Relaxed structures from a DFT study of Co(CO)2 adsorbed on Al/Co-terminated CoAl(110)

They can include metastable forms and reference structures, such as a clean host or a free molecule. Learned potentials proposed many of the starting structures, and made any amorphous part.

A slab (Al32C2Co33O2), relaxed in rev-vdW-DF2 with the first 32 atoms held:
69
Lattice="9.8332 0 0 -3.2777 9.2708 0 0 0 22.5" pbc="T T F"
Al 0 0 6
Co 2.458 0 6
Al 4.917 0 6
Co 7.375 0 6
Co -0.819 2.318 6
Al 1.639 2.318 6
Co 4.097 2.318 6
Al 6.555 2.318 6
Al -1.639 4.635 6
Co 0.819 4.635 6
Al 3.278 4.635 6
Co 5.736 4.635 6
Co -2.458 6.953 6
Al 0 6.953 6
Co 2.458 6.953 6
Al 4.917 6.953 6
Co 0.819 1.159 8.007
Al 3.278 1.159 8.007
Co 5.736 1.159 8.007
Al 8.194 1.159 8.007
Al 0 3.477 8.007
Co 2.458 3.477 8.007
Al 4.917 3.477 8.007
Co 7.375 3.477 8.007
Co -0.819 5.794 8.007
Al 1.639 5.794 8.007
Co 4.097 5.794 8.007
Al 6.555 5.794 8.007
Al -1.639 8.112 8.007
Co 0.819 8.112 8.007
Al 3.278 8.112 8.007
Co 5.736 8.112 8.007
Al 0.016 0.006 10.03
Co 2.469 0.001 9.999
Al 4.932 0.005 10.005
Al 1.653 2.324 10.015
Co 4.111 2.317 9.995
Al 6.566 2.31 10.04
Co 9.011 2.32 10.016
Co 0.797 4.65 10.018
Al 3.261 4.625 9.985
Co 5.729 4.61 9.973
Al 8.194 4.632 10.005
Al 0.001 6.959 10.027
Co 2.451 6.954 10.001
Al 4.895 6.953 10.022
Co 7.359 6.964 10.005
Co 4.137 9.257 10.039
Co 5.748 1.13 11.945
Co 0.853 1.178 11.931
Co 2.498 3.507 11.939
Co 4.001 5.723 11.908
Al 6.383 5.743 11.936
Co 0.878 8.14 11.938
Co 7.483 3.557 12.049
Co -0.882 5.744 12.014
Al 3.299 1.193 12.146
Al 8.2 1.184 12.146
Al 0.092 3.446 12.131
Al -1.537 8.145 12.09
Al 3.305 8.092 12.132
Co 5.795 8.118 12.122
Al 4.951 3.436 12.16
Al 1.589 5.8 12.164
C 7.877 4.794 13.383
Co 7.33 6.727 13.746
C 5.921 8.083 13.878
O 7.933 5.106 14.598
O 5.925 8.134 15.067

A slab (Al32C2Co33O2, net moment 0.6 μB), relaxed in rev-vdW-DF2 with the first 32 atoms held:
69
Lattice="9.8332 0 0 -3.2777 9.2708 0 0 0 22.5" pbc="T T F"
Al 0 0 6
Co 2.458 0 6
Al 4.917 0 6
Co 7.375 0 6
Co -0.819 2.318 6
Al 1.639 2.318 6
Co 4.097 2.318 6
Al 6.555 2.318 6
Al -1.639 4.635 6
Co 0.819 4.635 6
Al 3.278 4.635 6
Co 5.736 4.635 6
Co -2.458 6.953 6
Al 0 6.953 6
Co 2.458 6.953 6
Al 4.917 6.953 6
Co 0.819 1.159 8.007
Al 3.278 1.159 8.007
Co 5.736 1.159 8.007
Al 8.194 1.159 8.007
Al 0 3.477 8.007
Co 2.458 3.477 8.007
Al 4.917 3.477 8.007
Co 7.375 3.477 8.007
Co -0.819 5.794 8.007
Al 1.639 5.794 8.007
Co 4.097 5.794 8.007
Al 6.555 5.794 8.007
Al -1.639 8.112 8.007
Co 0.819 8.112 8.007
Al 3.278 8.112 8.007
Co 5.736 8.112 8.007
Al 0.004 0.005 10.047
Co 2.448 0.004 10.005
Co -0.812 2.309 10.004
Al 1.623 2.296 9.966
Co 4.08 2.325 10.008
Al 6.553 2.316 10.002
Co 0.832 4.622 10.008
Co 5.71 4.646 10.025
Al 8.184 4.646 10.009
Al 3.29 4.652 10.002
Co 2.477 6.932 10.025
Al -0.001 6.95 10.002
Al 4.921 6.96 10.044
Co 7.368 6.967 10.004
Al 1.652 9.265 10.009
Co 4.113 9.269 10.004
Co 5.775 1.165 11.934
Co 2.421 3.424 11.903
Co 7.345 3.467 11.916
Co -0.826 5.833 11.934
Co 0.82 8.08 11.916
Co 5.748 8.129 11.978
Al 3.378 1.081 12.082
Co 0.919 1.3 12.073
Al -0.106 3.545 12.082
Co 4.112 5.815 12.14
Al 6.584 5.785 12.114
Al 3.26 8.135 12.115
Al 8.226 1.181 12.155
Al 4.933 3.434 12.161
Al 1.594 5.796 12.161
Al -1.628 8.149 12.155
C 1.662 2.35 13.345
Co 3.058 4.324 13.845
C 4.145 5.86 13.953
O 1.984 2.805 14.464
O 4.414 6.24 15.049

A slab (Al32C2Co33O2), relaxed in rev-vdW-DF2 with the first 32 atoms held:
69
Lattice="9.8332 0 0 -3.2777 9.2708 0 0 0 22.5" pbc="T T F"
Al 0 0 6
Co 2.458 0 6
Al 4.917 0 6
Co 7.375 0 6
Co -0.819 2.318 6
Al 1.639 2.318 6
Co 4.097 2.318 6
Al 6.555 2.318 6
Al -1.639 4.635 6
Co 0.819 4.635 6
Al 3.278 4.635 6
Co 5.736 4.635 6
Co -2.458 6.953 6
Al 0 6.953 6
Co 2.458 6.953 6
Al 4.917 6.953 6
Co 0.819 1.159 8.007
Al 3.278 1.159 8.007
Co 5.736 1.159 8.007
Al 8.194 1.159 8.007
Al 0 3.477 8.007
Co 2.458 3.477 8.007
Al 4.917 3.477 8.007
Co 7.375 3.477 8.007
Co -0.819 5.794 8.007
Al 1.639 5.794 8.007
Co 4.097 5.794 8.007
Al 6.555 5.794 8.007
Al -1.639 8.112 8.007
Co 0.819 8.112 8.007
Al 3.278 8.112 8.007
Co 5.736 8.112 8.007
Al 4.9 0.02 10.011
Co 7.383 0.012 9.983
Co -0.819 2.318 10.003
Al 1.633 2.296 9.982
Co 4.097 2.318 9.998
Al 6.561 2.34 9.982
Co 0.811 4.623 9.983
Al 3.294 4.615 10.011
Co 5.731 4.658 10.029
Al -0.004 6.948 10.014
Co -2.458 6.953 10.039
Co 2.458 6.953 9.986
Al 4.92 6.958 10.014
Co -0.815 9.248 10.028
Al -1.63 4.64 10.06
Al 6.547 9.267 10.06
Co 5.757 1.285 11.909
Co 2.437 3.351 11.909
Co 0.85 1.21 11.954
Co 7.343 3.425 11.954
Al 1.717 5.595 11.963
Co 4.139 5.873 12.018
Co 0.778 8.034 12.018
Al 3.2 8.312 11.963
Co -0.704 5.939 12.087
Co 5.621 7.967 12.087
Al 3.319 1.107 12.158
Al 8.241 1.139 12.165
Al -0.047 3.497 12.165
Al 4.875 3.528 12.158
Al 6.657 5.734 12.153
Al -1.74 8.172 12.153
C 0.456 6.709 13.421
C 4.458 7.195 13.421
Co 2.458 6.953 13.647
O 0.7 6.794 14.64
O 4.217 7.113 14.641

A slab (Al32C2Co33O2, net moment 1.6 μB), relaxed in rev-vdW-DF2 with the first 32 atoms held:
69
Lattice="9.8332 0 0 -3.2777 9.2708 0 0 0 22.5" pbc="T T F"
Al 0 0 6
Co 2.458 0 6
Al 4.917 0 6
Co 7.375 0 6
Co -0.819 2.318 6
Al 1.639 2.318 6
Co 4.097 2.318 6
Al 6.555 2.318 6
Al -1.639 4.635 6
Co 0.819 4.635 6
Al 3.278 4.635 6
Co 5.736 4.635 6
Co -2.458 6.953 6
Al 0 6.953 6
Co 2.458 6.953 6
Al 4.917 6.953 6
Co 0.819 1.159 8.007
Al 3.278 1.159 8.007
Co 5.736 1.159 8.007
Al 8.194 1.159 8.007
Al 0 3.477 8.007
Co 2.458 3.477 8.007
Al 4.917 3.477 8.007
Co 7.375 3.477 8.007
Co -0.819 5.794 8.007
Al 1.639 5.794 8.007
Co 4.097 5.794 8.007
Al 6.555 5.794 8.007
Al -1.639 8.112 8.007
Co 0.819 8.112 8.007
Al 3.278 8.112 8.007
Co 5.736 8.112 8.007
Al 0.012 0.017 9.991
Co 2.461 0.003 9.992
Co -0.818 2.321 9.992
Al 1.638 2.317 10.014
Co 4.094 2.313 9.991
Al 6.556 2.316 10.011
Co 0.816 4.631 9.991
Al 3.266 4.619 10.011
Al 8.189 4.639 10.011
Co 5.716 4.653 10.027
Co 2.481 6.94 10.027
Al -0.001 6.953 10.011
Al 4.916 6.952 10.045
Co 7.361 6.967 10.014
Al 1.644 9.267 10.011
Co 4.115 9.262 10.014
Co 5.732 1.149 11.932
Co 0.818 1.157 11.928
Co 2.446 3.458 11.939
Co 7.377 3.482 11.931
Co -0.827 5.787 11.932
Co 0.824 8.116 11.931
Co 5.764 8.152 11.984
Al 3.277 1.15 12.141
Al 8.174 1.189 12.114
Al 4.944 3.425 12.095
Al -0.008 3.473 12.141
Co 4.028 5.697 12.089
Al 1.581 5.803 12.095
Al -1.603 8.103 12.112
Al 6.583 5.783 12.165
Al 3.259 8.134 12.164
C 3.884 5.498 13.815
Co 5.062 7.144 13.835
C 5.91 8.315 14.809
O 3.769 5.34 14.985
O 6.46 9.069 15.493

A slab (Al32C2Co33O2, net moment 0.6 μB), relaxed in rev-vdW-DF2 with the first 32 atoms held:
69
Lattice="9.8332 0 0 -3.2777 9.2708 0 0 0 22.5" pbc="T T F"
Al 0 0 6
Co 2.458 0 6
Al 4.917 0 6
Co 7.375 0 6
Co -0.819 2.318 6
Al 1.639 2.318 6
Co 4.097 2.318 6
Al 6.555 2.318 6
Al -1.639 4.635 6
Co 0.819 4.635 6
Al 3.278 4.635 6
Co 5.736 4.635 6
Co -2.458 6.953 6
Al 0 6.953 6
Co 2.458 6.953 6
Al 4.917 6.953 6
Co 0.819 1.159 8.007
Al 3.278 1.159 8.007
Co 5.736 1.159 8.007
Al 8.194 1.159 8.007
Al 0 3.477 8.007
Co 2.458 3.477 8.007
Al 4.917 3.477 8.007
Co 7.375 3.477 8.007
Co -0.819 5.794 8.007
Al 1.639 5.794 8.007
Co 4.097 5.794 8.007
Al 6.555 5.794 8.007
Al -1.639 8.112 8.007
Co 0.819 8.112 8.007
Al 3.278 8.112 8.007
Co 5.736 8.112 8.007
Al 0.005 0.017 10.028
Co 2.458 0 9.995
Co 7.375 0 10.037
Co -0.811 2.33 9.994
Al 1.653 2.325 10.003
Co 4.135 2.291 10.022
Al 6.57 2.328 10.028
Co 0.819 4.635 9.988
Al 3.275 4.619 10.003
Co 5.736 4.635 9.995
Al -1.636 4.651 10.003
Al -0.014 6.946 10.003
Co 2.45 6.94 9.994
Al 4.902 6.942 10.028
Co 7.337 6.98 10.022
Al 1.634 9.253 10.027
Co 0.874 1.203 11.929
Co 2.472 3.467 11.93
Co 7.398 3.542 11.929
Co 4.074 5.728 11.929
Co -0.833 5.804 11.93
Co 0.765 8.068 11.929
Co 5.759 1.142 12.088
Al 3.284 1.16 12.119
Al 8.267 1.261 12.066
Al 4.918 3.469 12.12
Al 6.555 5.8 12.12
Al 3.205 8.008 12.065
Al -1.645 8.111 12.12
Co 5.713 8.128 12.088
Al 0.026 3.514 12.156
Al 1.613 5.757 12.156
Co 7.371 0 13.844
C 5.771 1.135 13.826
C 5.696 8.138 13.826
O 5.872 1.065 15.017
O 5.587 8.213 15.016
